Relaxed structures from a DFT study of these cases:
- a layer of atomic F on the Al/Ir-terminated IrAl(110) surface; 9.8 F atoms/nm²
- subsurface interstitial F under the Al/Ir-terminated IrAl(110) surface

They can include metastable forms, forms that only their symmetry keeps from distorting, and reference structures, such as a clean host or a free molecule. Many lattices were held, and may come from another functional. Learned potentials proposed many of the starting structures, and made any amorphous part.

A slab (24 Al, 5 F and 24 Ir atoms), relaxed in rev-vdW-DF2 with the first 16 atoms held:
53
Lattice="7.3646 0 0 -2.4549 6.9434 0 0 0 24.1" pbc="T T F"
Al 3.682 0 5.5
Ir 6.137 0.868 5.5
Al 1.227 1.736 5.5
Ir 3.682 2.604 5.5
Al -1.227 3.472 5.5
Ir 1.227 4.34 5.5
Al 3.682 5.207 5.5
Ir -1.227 6.075 5.5
Al 0 0 7.626
Ir 2.455 0.868 7.626
Al 4.91 1.736 7.626
Ir 0 2.604 7.626
Al 2.455 3.472 7.626
Ir 4.91 4.34 7.626
Al 0 5.207 7.626
Ir 2.455 6.075 7.626
Al 1.227 1.733 9.731
Al 6.135 3.471 9.734
Al 3.68 5.207 9.734
Al 1.227 6.94 9.735
Ir 6.137 0.869 9.751
Ir 3.684 2.606 9.751
Ir 1.226 4.342 9.75
Ir -1.225 6.074 9.752
Ir 2.448 0.859 11.84
Ir -0.004 2.597 11.839
Ir 4.908 4.338 11.847
Ir 2.452 6.069 11.846
Al 4.9 1.724 11.912
Al 2.436 3.469 11.902
Al -0.004 5.198 11.931
Al 4.913 6.924 11.907
Ir 6.131 0.831 13.945
Ir 3.664 2.59 13.936
Al 1.23 1.747 13.989
Al 6.137 3.466 13.98
Ir 1.212 4.335 13.984
Al 3.671 5.184 14.011
Ir -1.246 6.059 14.005
Al 1.202 6.929 14.004
Ir -0.127 2.424 15.922
Ir 2.331 0.799 15.964
Ir 4.771 4.133 15.969
Ir 2.397 5.937 15.984
Al 4.835 1.617 16.154
Al 0.006 5.146 16.394
Al 4.919 6.804 16.512
Al 2.632 3.876 17.578
F -1.432 5.52 17.607
F 6.098 0.117 17.735
F 0.715 3.862 17.663
F 2.681 2.11 17.765
F 3.072 4.483 19.072

A slab (24 Al, 5 F and 24 Ir atoms), relaxed in rev-vdW-DF2 with the first 16 atoms held:
53
Lattice="7.3646 0 0 -2.4549 6.9434 0 0 0 24.1" pbc="T T F"
Al 3.682 0 5.5
Ir 6.137 0.868 5.5
Al 1.227 1.736 5.5
Ir 3.682 2.604 5.5
Al -1.227 3.472 5.5
Ir 1.227 4.34 5.5
Al 3.682 5.207 5.5
Ir -1.227 6.075 5.5
Al 0 0 7.626
Ir 2.455 0.868 7.626
Al 4.91 1.736 7.626
Ir 0 2.604 7.626
Al 2.455 3.472 7.626
Ir 4.91 4.34 7.626
Al 0 5.207 7.626
Ir 2.455 6.075 7.626
Al 3.683 0 9.732
Ir 6.137 0.87 9.75
Al 1.225 1.737 9.735
Ir 3.685 2.604 9.75
Al 6.136 3.47 9.737
Al 3.684 5.205 9.735
Ir 1.229 4.341 9.752
Ir -1.226 6.077 9.752
Ir 2.454 0.863 11.84
Ir -0.005 2.598 11.845
Ir 4.907 4.333 11.845
Ir 2.451 6.072 11.84
Al 7.343 0 11.911
Al 4.905 1.729 11.928
Al 2.462 3.451 11.912
Al -0.009 5.194 11.912
Ir 1.211 4.308 13.943
Ir -1.252 6.05 13.942
Al 3.697 0.021 13.984
Ir 6.141 0.854 13.992
Al 1.23 1.718 13.986
Ir 3.668 2.603 13.993
Al 6.109 3.432 14.04
Al 3.663 5.205 13.986
Ir 2.338 0.659 15.927
Ir 2.295 5.898 15.928
Ir -0.026 2.475 15.999
Ir 4.797 4.275 16
Al -0.092 5.078 16.141
Al 7.2 0.011 16.513
Al 2.519 3.322 16.511
Al 5.243 2.21 17.534
F 5.554 0.367 17.617
F 3.401 1.892 17.617
F 1.258 3.442 17.761
F 5.276 5.807 17.764
F 5.596 2.707 19.089

A slab (24 Al, 5 F and 24 Ir atoms), relaxed in rev-vdW-DF2 with the first 16 atoms held:
53
Lattice="7.3646 0 0 -2.4549 6.9434 0 0 0 24.1" pbc="T T F"
Al 3.682 0 5.5
Ir 6.137 0.868 5.5
Al 1.227 1.736 5.5
Ir 3.682 2.604 5.5
Al -1.227 3.472 5.5
Ir 1.227 4.34 5.5
Al 3.682 5.207 5.5
Ir -1.227 6.075 5.5
Al 0 0 7.626
Ir 2.455 0.868 7.626
Al 4.91 1.736 7.626
Ir 0 2.604 7.626
Al 2.455 3.472 7.626
Ir 4.91 4.34 7.626
Al 0 5.207 7.626
Ir 2.455 6.075 7.626
Al 1.227 1.737 9.731
Al 6.135 3.471 9.737
Ir 1.231 4.344 9.747
Al 3.684 5.205 9.736
Al 1.231 6.943 9.734
Ir 6.139 0.872 9.752
Ir 3.687 2.601 9.753
Ir -1.228 6.071 9.751
Ir 2.456 0.867 11.831
Ir 0.004 2.604 11.838
Ir 2.459 6.076 11.843
Al 7.347 0.002 11.906
Al 4.908 1.732 11.944
Al 2.463 3.46 11.905
Ir 4.905 4.329 11.854
Al 0.005 5.194 11.912
Ir 1.245 4.321 13.948
Ir -1.233 6.072 13.909
Ir 6.125 0.86 13.991
Al 1.218 1.74 13.984
Ir 3.67 2.578 14.013
Al 6.133 3.458 14.011
Al 3.688 5.193 14.014
Al 1.233 6.935 13.979
Ir 2.318 0.691 15.906
Ir -0.04 2.448 15.961
Ir 4.942 4.441 15.996
Ir 2.37 5.913 15.971
Al 0.01 5.102 16.2
Al 4.846 1.807 16.338
Al 4.812 6.929 16.925
F 5.543 0.569 17.62
F 3.448 2.191 17.587
Al 2.74 3.932 17.585
F 1.07 3.342 17.756
F -1.739 6.832 18.405
F 3.263 4.533 19.054

A slab (24 Al, 5 F and 24 Ir atoms), relaxed in rev-vdW-DF2 with the first 16 atoms held:
53
Lattice="7.3646 0 0 -2.4549 6.9434 0 0 0 24.1" pbc="T T F"
Al 3.682 0 5.5
Ir 6.137 0.868 5.5
Al 1.227 1.736 5.5
Ir 3.682 2.604 5.5
Al -1.227 3.472 5.5
Ir 1.227 4.34 5.5
Al 3.682 5.207 5.5
Ir -1.227 6.075 5.5
Al 0 0 7.626
Ir 2.455 0.868 7.626
Al 4.91 1.736 7.626
Ir 0 2.604 7.626
Al 2.455 3.472 7.626
Ir 4.91 4.34 7.626
Al 0 5.207 7.626
Ir 2.455 6.075 7.626
Al 1.221 1.736 9.732
Al 6.136 3.468 9.738
Al 3.682 5.203 9.729
Ir -1.232 6.071 9.745
Al 1.224 6.94 9.729
Ir 6.138 0.873 9.754
Ir 3.679 2.6 9.76
Ir 1.226 4.332 9.758
Ir 2.439 0.856 11.835
Ir 4.907 4.335 11.845
Ir 2.447 6.061 11.832
Al 7.348 0 11.901
Al 4.897 1.735 11.914
Ir 0.002 2.606 11.867
Al 2.46 3.458 11.933
Al 0 5.195 11.907
Al 3.666 0.032 13.936
Ir 6.119 0.858 13.935
Ir -1.238 6.051 13.929
Al 1.229 1.701 14.016
Ir 3.652 2.611 14.009
Al 6.109 3.455 14.005
Ir 1.222 4.325 14.018
Al 3.679 5.203 13.998
Ir 2.427 6.171 15.876
Ir 2.411 0.691 15.966
Ir -0.149 2.453 15.98
Ir 4.973 4.436 15.964
Al 2.34 3.39 16.293
Al -0.021 5.108 16.276
Al -2.405 6.883 16.533
F 3.632 3.357 17.507
F 1.145 4.349 17.533
F 4.344 0.787 17.755
Al 5.811 1.71 17.942
F 6.864 0.226 18.29
F 5.9 2.708 19.27

A slab (24 Al, 5 F and 24 Ir atoms), relaxed in rev-vdW-DF2 with the first 16 atoms held:
53
Lattice="7.3646 0 0 -2.4549 6.9434 0 0 0 24.1" pbc="T T F"
Al 3.682 0 5.5
Ir 6.137 0.868 5.5
Al 1.227 1.736 5.5
Ir 3.682 2.604 5.5
Al -1.227 3.472 5.5
Ir 1.227 4.34 5.5
Al 3.682 5.207 5.5
Ir -1.227 6.075 5.5
Al 0 0 7.626
Ir 2.455 0.868 7.626
Al 4.91 1.736 7.626
Ir 0 2.604 7.626
Al 2.455 3.472 7.626
Ir 4.91 4.34 7.626
Al 0 5.207 7.626
Ir 2.455 6.075 7.626
Al 3.672 0.009 9.724
Al 1.223 1.744 9.747
Al -1.216 3.47 9.742
Ir 1.228 4.334 9.738
Al 3.692 5.202 9.737
Ir -1.229 6.078 9.748
Ir 6.142 0.874 9.754
Ir 3.686 2.606 9.757
Ir 4.933 4.344 11.848
Ir 2.43 6.071 11.799
Al 0.015 0.001 11.915
Ir 2.448 0.865 11.857
Al 4.933 1.741 11.908
Ir 0.012 2.616 11.865
Al 2.462 3.464 11.915
Al -0.005 5.203 11.9
Ir 3.739 2.651 13.94
Al 3.663 5.225 13.901
Al 3.72 0.07 13.954
Ir 6.223 0.866 13.954
Ir 1.206 4.339 13.979
Ir -1.178 6.029 14.003
Al 1.217 1.786 14.107
Al -1.198 3.409 14.242
Ir 2.464 6.138 15.901
Ir 2.575 0.94 15.979
Ir 4.668 4.641 16.047
Al 0.075 0.143 16.193
F -1.008 2.937 16.234
Ir 2.281 3.43 16.31
Al 0.11 5.4 16.314
Al 0.099 2.885 17.667
F -0.024 1.078 17.809
F -0.124 4.684 18.007
Al 3.988 3.416 18.208
F 5.7 2.817 18.579
F 3.405 3.607 19.762

A slab (24 Al, 5 F and 24 Ir atoms), relaxed in rev-vdW-DF2 with the first 16 atoms held:
53
Lattice="7.3646 0 0 -2.4549 6.9434 0 0 0 24.1" pbc="T T F"
Al 3.682 0 5.5
Ir 6.137 0.868 5.5
Al 1.227 1.736 5.5
Ir 3.682 2.604 5.5
Al -1.227 3.472 5.5
Ir 1.227 4.34 5.5
Al 3.682 5.207 5.5
Ir -1.227 6.075 5.5
Al 0 0 7.626
Ir 2.455 0.868 7.626
Al 4.91 1.736 7.626
Ir 0 2.604 7.626
Al 2.455 3.472 7.626
Ir 4.91 4.34 7.626
Al 0 5.207 7.626
Ir 2.455 6.075 7.626
Al 3.685 0.002 9.747
Ir 6.125 0.867 9.704
Al 1.231 1.731 9.731
Al 3.685 5.208 9.747
Ir 3.679 2.615 9.769
Al 6.132 3.473 9.752
Ir 1.234 4.338 9.758
Ir -1.223 6.07 9.757
Ir 0.017 2.569 11.815
Al 7.333 0.018 11.868
Ir 2.45 0.844 11.862
Al 4.898 1.756 11.887
Ir 4.931 4.367 11.895
Al 0.046 5.168 11.947
Ir 2.464 6.068 11.851
Al 2.433 3.483 12.004
Ir 6.086 0.913 13.941
F 0.324 4.743 13.878
Al 3.676 0.027 13.966
Al 1.189 1.854 14.033
Ir 3.697 2.612 14.034
Al -1.226 3.493 14.024
Ir -1.434 6.242 13.992
Al 3.541 5.162 14.058
Ir 2.039 3.588 15.908
Ir 2.428 0.759 15.965
Ir 2.451 6.216 16.001
Ir -0.246 2.552 16.069
Ir 4.977 4.371 16.102
Al 7.347 0.003 16.246
Al 0.024 5.191 16.792
F 3.664 1.409 17.823
Al 4.775 2.753 17.977
Al 2.594 4.696 17.962
F 0.922 5.039 18.583
F 5.928 2.31 19.118
F 3.561 3.808 19.124

A slab (24 Al, 5 F and 24 Ir atoms), relaxed in rev-vdW-DF2 with the first 16 atoms held:
53
Lattice="7.3646 0 0 -2.4549 6.9434 0 0 0 24.1" pbc="T T F"
Al 3.682 0 5.5
Ir 6.137 0.868 5.5
Al 1.227 1.736 5.5
Ir 3.682 2.604 5.5
Al -1.227 3.472 5.5
Ir 1.227 4.34 5.5
Al 3.682 5.207 5.5
Ir -1.227 6.075 5.5
Al 0 0 7.626
Ir 2.455 0.868 7.626
Al 4.91 1.736 7.626
Ir 0 2.604 7.626
Al 2.455 3.472 7.626
Ir 4.91 4.34 7.626
Al 0 5.207 7.626
Ir 2.455 6.075 7.626
Ir 6.152 0.889 9.724
Al 1.211 1.75 9.743
Ir 3.687 2.612 9.728
Al 3.699 5.188 9.732
Ir -1.234 6.059 9.746
Al 1.218 6.937 9.739
Al 6.133 3.462 9.772
Ir 1.214 4.332 9.75
Ir 2.537 6.045 11.722
Ir 2.385 0.918 11.752
Al 4.859 1.674 11.9
Ir -0.023 2.597 11.899
Ir 4.89 4.275 11.875
Al -2.429 6.876 11.919
Al 2.378 3.485 11.966
Al -0.036 5.177 11.98
F 0.798 6.147 13.52
Ir 6.089 0.771 13.906
Ir 3.621 2.52 13.954
Al 1.255 1.454 14.122
Al 6.042 3.32 14.083
Al 3.432 5.124 14.101
Ir -1.565 5.859 14.126
Ir 1.163 3.883 14.337
Al 3.864 0.261 14.824
Ir -0.352 2.092 16.104
Ir 4.662 3.99 16.134
Ir 1.93 0.277 16.292
Ir 2.182 5.525 16.338
Al 4.465 6.554 16.306
Al -0.254 4.689 16.494
Al 2.254 2.965 16.6
Al 4.989 1.942 17.771
F 0.796 3.448 17.775
F 3.051 1.864 17.899
F 5.037 0.148 17.973
F 5.391 2.591 19.262

A slab (24 Al, 5 F and 24 Ir atoms), relaxed in rev-vdW-DF2 with the first 16 atoms held:
53
Lattice="7.3646 0 0 -2.4549 6.9434 0 0 0 24.1" pbc="T T F"
Al 3.682 0 5.5
Ir 6.137 0.868 5.5
Al 1.227 1.736 5.5
Ir 3.682 2.604 5.5
Al -1.227 3.472 5.5
Ir 1.227 4.34 5.5
Al 3.682 5.207 5.5
Ir -1.227 6.075 5.5
Al 0 0 7.626
Ir 2.455 0.868 7.626
Al 4.91 1.736 7.626
Ir 0 2.604 7.626
Al 2.455 3.472 7.626
Ir 4.91 4.34 7.626
Al 0 5.207 7.626
Ir 2.455 6.075 7.626
Ir 6.132 0.858 9.726
Al 1.224 1.735 9.739
Ir 3.684 2.625 9.739
Ir 1.236 4.339 9.742
Al 3.682 5.204 9.746
Ir -1.235 6.062 9.739
Al 1.221 6.938 9.748
Al -1.219 3.471 9.75
Ir 2.466 0.826 11.79
Ir -0.037 2.614 11.792
Ir 2.467 6.044 11.822
Al 4.842 1.762 11.851
Ir 4.913 4.361 11.864
Al -2.421 6.933 11.936
Al 2.415 3.428 11.994
Al 0.03 5.176 11.953
Ir 5.983 0.899 13.822
Al 3.675 0.041 13.995
F 0.984 1.414 14.02
Ir 3.702 2.656 14.014
Al -1.191 3.458 14.018
Al 3.724 5.218 14.03
Ir 1.304 4.392 14.131
Ir -1.124 5.938 14.104
Al 1.477 2.224 15.494
Ir 2.943 6.469 16.033
Ir 6.318 2.021 16.136
Ir 4.852 4.272 16.197
Ir 2.806 0.277 16.284
Al -0.017 4.678 16.366
Al -2.017 6.734 16.59
Al 2.841 4.686 17.65
F 1.107 4.186 17.825
F 3.568 1.311 18.145
Al 4.677 2.672 18.17
F 3.417 3.799 19.092
F 5.884 2.405 19.303

A slab (24 Al, 5 F and 24 Ir atoms), relaxed in rev-vdW-DF2 with the first 16 atoms held:
53
Lattice="7.3646 0 0 -2.4549 6.9434 0 0 0 24.1" pbc="T T F"
Al 3.682 0 5.5
Ir 6.137 0.868 5.5
Al 1.227 1.736 5.5
Ir 3.682 2.604 5.5
Al -1.227 3.472 5.5
Ir 1.227 4.34 5.5
Al 3.682 5.207 5.5
Ir -1.227 6.075 5.5
Al 0 0 7.626
Ir 2.455 0.868 7.626
Al 4.91 1.736 7.626
Ir 0 2.604 7.626
Al 2.455 3.472 7.626
Ir 4.91 4.34 7.626
Al 0 5.207 7.626
Ir 2.455 6.075 7.626
Al 3.68 0.003 9.743
Al 6.132 3.479 9.737
Ir 1.238 4.34 9.705
Al 3.683 5.205 9.745
Ir 6.134 0.875 9.757
Al 1.233 1.738 9.751
Ir 3.686 2.594 9.769
Ir -1.232 6.083 9.757
Ir -0.012 2.639 11.821
Ir 2.447 6.083 11.838
Ir 2.437 0.847 11.889
Al 2.473 3.458 11.897
Ir 4.91 4.363 11.868
Al 0.033 5.188 11.864
Al 7.314 0.039 11.955
Al 4.934 1.728 12.009
F 7.016 0.476 13.909
Al 3.839 0.035 14.024
Al 1.212 1.732 13.995
Al 6.164 3.34 14.047
Ir 1.273 4.308 13.957
Al 3.665 5.196 13.989
Ir -1.035 5.916 13.967
Ir 3.683 2.602 14.053
Ir 2.382 0.785 15.989
Ir 5.295 1.617 16.026
Ir 4.968 4.497 15.975
Ir 2.527 6.04 15.994
Ir 0.232 2.67 16.064
Al 0.087 5.206 16.225
Al 0.067 0.012 16.772
Al 3.453 2.259 17.581
F 3.351 3.937 17.933
Al 6.198 2.003 18.37
F 7.037 0.408 18.584
F 4.51 1.835 19.056
F -0.442 3.12 19.378

A slab (24 Al, 5 F and 24 Ir atoms), relaxed in rev-vdW-DF2 with the first 16 atoms held:
53
Lattice="7.3646 0 0 -2.4549 6.9434 0 0 0 24.1" pbc="T T F"
Al 3.682 0 5.5
Ir 6.137 0.868 5.5
Al 1.227 1.736 5.5
Ir 3.682 2.604 5.5
Al -1.227 3.472 5.5
Ir 1.227 4.34 5.5
Al 3.682 5.207 5.5
Ir -1.227 6.075 5.5
Al 0 0 7.626
Ir 2.455 0.868 7.626
Al 4.91 1.736 7.626
Ir 0 2.604 7.626
Al 2.455 3.472 7.626
Ir 4.91 4.34 7.626
Al 0 5.207 7.626
Ir 2.455 6.075 7.626
Al 3.682 0 9.738
Al 1.226 1.736 9.739
Ir 3.686 2.608 9.747
Al 6.136 3.469 9.736
Al 3.681 5.206 9.739
Ir -1.229 6.073 9.745
Ir 6.132 0.864 9.752
Ir 1.227 4.336 9.751
Ir 2.453 0.866 11.83
Ir -0.01 2.6 11.848
Ir 4.919 4.348 11.843
Al 7.348 0.014 11.901
Al 4.889 1.747 11.916
Al 2.472 3.455 11.908
Al 0.017 5.198 11.899
Ir 2.452 6.067 11.851
Ir 1.221 4.311 13.949
Ir -1.215 6.085 13.894
Al 3.696 0.009 14.032
Ir 6.111 0.858 13.956
Al 1.218 1.752 14.021
Ir 3.676 2.611 13.97
Al 6.09 3.452 14.045
Al 3.686 5.163 14.011
Ir 2.371 0.788 15.962
Ir -0.038 2.645 15.982
Ir 2.551 6.047 15.956
Al 0.004 0.061 16.134
Ir 5.058 4.521 16.099
Al 0.104 5.258 16.108
Al 3.373 3.64 17.64
F 2.945 1.95 17.679
F 1.95 4.561 17.955
F -0.585 2.359 18.339
Al 5.954 3.88 18.364
F 4.354 3.572 19.192
F -0.617 5.055 19.25

A slab (24 Al, 5 F and 24 Ir atoms), relaxed in rev-vdW-DF2 with the first 16 atoms held:
53
Lattice="7.3646 0 0 -2.4549 6.9434 0 0 0 24.1" pbc="T T F"
Al 3.682 0 5.5
Ir 6.137 0.868 5.5
Al 1.227 1.736 5.5
Ir 3.682 2.604 5.5
Al -1.227 3.472 5.5
Ir 1.227 4.34 5.5
Al 3.682 5.207 5.5
Ir -1.227 6.075 5.5
Al 0 0 7.626
Ir 2.455 0.868 7.626
Al 4.91 1.736 7.626
Ir 0 2.604 7.626
Al 2.455 3.472 7.626
Ir 4.91 4.34 7.626
Al 0 5.207 7.626
Ir 2.455 6.075 7.626
Al 1.226 1.735 9.734
Al 6.136 3.471 9.734
Al 3.683 5.204 9.735
Al 1.227 6.94 9.731
Ir 6.139 0.87 9.752
Ir 3.682 2.606 9.75
Ir 1.23 4.337 9.752
Ir -1.227 6.076 9.752
Ir 2.453 0.862 11.839
Ir 0 2.604 11.847
Ir 4.909 4.334 11.847
Ir 2.449 6.066 11.84
Al 4.893 1.734 11.902
Al 2.453 3.463 11.931
Al 0.004 5.188 11.907
Al 4.902 6.932 11.911
Ir 6.121 0.855 13.934
Ir -1.23 6.04 13.946
Al 3.687 0.011 13.987
Al 1.228 1.73 13.979
Ir 3.669 2.599 13.983
Al 6.128 3.448 14.009
Ir 1.212 4.324 14.009
Al 3.659 5.194 14.004
Ir 2.335 0.696 15.921
Ir -0.136 2.398 15.968
Ir 4.856 4.202 15.982
Ir 2.338 6.015 15.962
Al 4.843 6.827 16.156
Al 2.463 3.419 16.394
Al 0.014 5.072 16.501
Al 5.091 2.146 17.578
F 1.026 3.801 17.606
F 3.172 2.139 17.663
F -1.263 5.347 17.724
F 5.134 0.381 17.77
F 5.529 2.754 19.072
